Relaxed structures: P-6m2 LiPd(10-11) on Cmce KO(111)

6 cells of LiPd(10-11) on 2 of KO(111), with [1-210] along [11-2]; the film is strained by +0.9% and −3.5% in the plane and +1.6% along its normal. The learned potential PET-MAD placed the film on the substrate, for up to three pairs of terminations. DFT then relaxed up to 6 Å on each side of the interface, with the rest of the substrate held and the rest of the film rigid, and the same atoms of each slab alone.

The interface (40 K, 36 Li, 40 O and 36 Pd atoms), relaxed in r2SCAN+rVV10:
152
Lattice="-0.175 8.017 0 -9.6004 0 0 0 0 44.8" pbc="T T F"
K -5.79 3.9 6.953
K -0.99 3.9 6.953
O -8.185 4.815 7.509
O -3.385 4.815 7.509
K -7.413 7.412 7.466
K -2.613 7.412 7.466
O -5.771 1.532 8.099
O -0.971 1.532 8.099
O -4.894 0.316 8.243
O -0.094 0.316 8.243
O -7.329 5.035 8.736
O -2.529 5.035 8.736
K -8.181 2.437 8.765
K -3.381 2.437 8.765
K -9.703 5.983 9.458
K -4.903 5.983 9.458
K -5.693 1.014 10.682
K -0.893 1.014 10.682
O -8.079 1.936 11.379
O -3.279 1.936 11.379
K -7.256 4.49 11.373
K -2.456 4.49 11.373
O -5.767 6.648 11.902
O -0.967 6.648 11.902
O -9.684 5.428 12.054
O -4.883 5.428 12.054
O -7.196 2.13 12.584
O -2.396 2.13 12.584
K -8.177 7.585 12.59
K -3.377 7.585 12.59
K -9.586 3.055 13.288
K -4.786 3.055 13.288
K -5.689 6.15 14.512
K -0.889 6.15 14.512
K -7.099 1.62 15.209
K -2.299 1.62 15.209
O -8.079 7.075 15.215
O -3.279 7.075 15.215
O -5.592 3.777 15.745
O -0.792 3.777 15.745
O -9.509 2.557 15.897
O -4.708 2.557 15.897
K -8.002 4.715 16.433
K -3.202 4.715 16.433
O -7.196 7.276 16.428
O -2.396 7.276 16.428
K -9.411 0.185 17.131
K -4.611 0.185 17.131
K -5.514 3.279 18.355
K -0.714 3.279 18.355
O -7.904 4.205 19.058
O -3.104 4.205 19.058
K -7.099 6.767 19.053
K -2.299 6.767 19.053
O -5.417 0.907 19.589
O -0.617 0.907 19.589
O -9.502 7.726 19.732
O -4.707 7.722 19.737
K -3.04 1.845 20.299
K -7.836 1.854 20.306
O -7.026 4.401 20.256
O -2.227 4.398 20.258
K -9.421 5.365 20.887
K -4.624 5.355 20.892
K -0.563 0.348 22.221
K -5.379 0.35 22.236
K -2.169 3.927 22.846
K -6.983 3.95 22.865
O -2.933 1.248 23.009
O -7.733 1.288 23.034
O -5.484 6.024 23.287
O -0.7 6.031 23.294
O -9.412 4.837 23.385
O -4.624 4.808 23.401
O -2.037 1.496 24.178
O -6.849 1.557 24.206
K -3.2 6.785 24.242
K -8.016 6.846 24.306
K -9.297 2.646 24.601
K -4.42 2.625 24.628
Li -2.112 1.102 25.953
Li -7.014 1.589 26.002
Li -6.053 4.309 27.216
Li -1.258 6.62 27.196
Li -6.094 7.18 27.243
Li -1.384 3.649 27.341
Pd -8.783 0.787 27.619
Pd -3.829 2.256 27.683
Pd -8.495 3.488 27.652
Pd -3.652 4.931 27.684
Pd -8.451 6.149 27.692
Pd -3.722 7.59 27.652
Li -2.125 0.926 29.048
Li -7.029 2.096 29.043
Li -7.36 7.582 29.422
Li -2.498 3.497 29.512
Li -7.286 4.838 29.462
Li -2.507 6.217 29.461
Pd -0.282 4.846 29.646
Pd -5.105 6.206 29.635
Pd -4.912 0.843 29.67
Pd -0.133 2.198 29.696
Pd -5.032 3.555 29.695
Pd -0.297 7.49 29.719
Li -3.743 7.54 31.441
Li -8.398 0.849 31.485
Li -3.637 2.137 31.485
Li -8.45 3.478 31.458
Li -3.73 4.856 31.508
Li -8.545 6.165 31.495
Pd -1.37 0.836 31.745
Pd -6.206 2.174 31.735
Pd -1.426 3.509 31.788
Pd -6.271 4.856 31.797
Pd -1.502 6.173 31.799
Pd -6.314 7.519 31.767
Li -4.86 0.815 33.616
Li -0.089 2.151 33.616
Li -4.918 3.488 33.616
Li -0.147 4.824 33.616
Li -4.977 6.16 33.616
Li -0.206 7.496 33.616
Pd -7.43 0.825 33.868
Pd -2.659 2.161 33.868
Pd -7.489 3.497 33.868
Pd -2.717 4.833 33.868
Pd -7.547 6.17 33.868
Pd -2.776 7.506 33.868
Li -1.345 0.801 35.721
Li -6.174 2.137 35.721
Li -1.403 3.473 35.721
Li -6.233 4.809 35.721
Li -1.462 6.146 35.721
Li -6.291 7.482 35.721
Pd -3.868 0.815 35.944
Pd -8.697 2.151 35.944
Pd -3.926 3.487 35.944
Pd -8.756 4.823 35.944
Pd -3.985 6.16 35.944
Pd -8.814 7.496 35.944
Pd -0.354 0.805 37.939
Pd -5.184 2.141 37.939
Pd -0.413 3.477 37.939
Pd -5.242 4.813 37.939
Pd -0.471 6.149 37.939
Pd -5.3 7.486 37.939
Li -7.415 0.781 37.967
Li -2.644 2.117 37.967
Li -7.474 3.453 37.967
Li -2.703 4.79 37.967
Li -7.532 6.126 37.967
Li -2.761 7.462 37.967

The strained slab of P-6m2 LiPd(10-11) alone (36 Li and 36 Pd atoms), relaxed in r2SCAN+rVV10:
72
Lattice="-0.175 8.017 0 -9.6004 0 0 0 0 24" pbc="T T F"
Li -1.193 1.271 6.528
Li -6.042 1.995 6.541
Li -1.256 3.943 6.522
Li -6.106 4.667 6.531
Li -1.313 6.616 6.518
Li -6.161 7.34 6.531
Pd -8.35 0.776 7.066
Pd -3.567 2.283 7.058
Pd -8.412 3.448 7.067
Pd -3.629 4.955 7.057
Pd -8.47 6.12 7.066
Pd -3.686 7.628 7.058
Li -2.392 0.871 8.827
Li -7.231 2.167 8.837
Li -2.45 3.544 8.825
Li -7.288 4.84 8.835
Li -2.507 6.215 8.823
Li -7.345 7.511 8.835
Pd -4.998 0.881 8.97
Pd -0.219 2.171 8.999
Pd -5.057 3.553 8.969
Pd -0.277 4.844 8.998
Pd -5.115 6.226 8.969
Pd -0.335 7.516 8.998
Li -3.707 2.18 10.842
Li -3.766 4.852 10.841
Li -3.824 7.524 10.841
Li -8.473 0.822 10.854
Li -8.532 3.495 10.854
Li -8.59 6.167 10.854
Pd -1.414 0.838 11.14
Pd -6.239 2.19 11.134
Pd -1.472 3.511 11.139
Pd -6.298 4.862 11.134
Pd -1.531 6.183 11.139
Pd -6.356 7.535 11.134
Li -4.906 0.824 12.978
Li -0.135 2.16 12.978
Li -4.964 3.497 12.978
Li -0.193 4.833 12.978
Li -5.023 6.169 12.978
Li -0.252 7.505 12.978
Pd -7.476 0.834 13.23
Pd -2.705 2.17 13.23
Pd -7.534 3.506 13.23
Pd -2.763 4.842 13.23
Pd -7.593 6.178 13.23
Pd -2.822 7.515 13.23
Li -1.391 0.81 15.083
Li -6.22 2.146 15.083
Li -1.449 3.482 15.083
Li -6.278 4.818 15.083
Li -1.507 6.154 15.083
Li -6.337 7.49 15.083
Pd -3.914 0.824 15.306
Pd -8.743 2.16 15.306
Pd -3.972 3.496 15.306
Pd -8.802 4.832 15.306
Pd -4.031 6.168 15.306
Pd -8.86 7.505 15.306
Li -7.461 0.79 17.329
Pd -0.4 0.814 17.301
Pd -5.229 2.15 17.301
Li -2.69 2.126 17.329
Li -7.52 3.462 17.329
Pd -0.458 3.486 17.301
Pd -5.288 4.822 17.301
Li -2.748 4.799 17.329
Li -7.578 6.135 17.329
Pd -0.517 6.158 17.301
Pd -5.346 7.495 17.301
Li -2.807 7.471 17.329
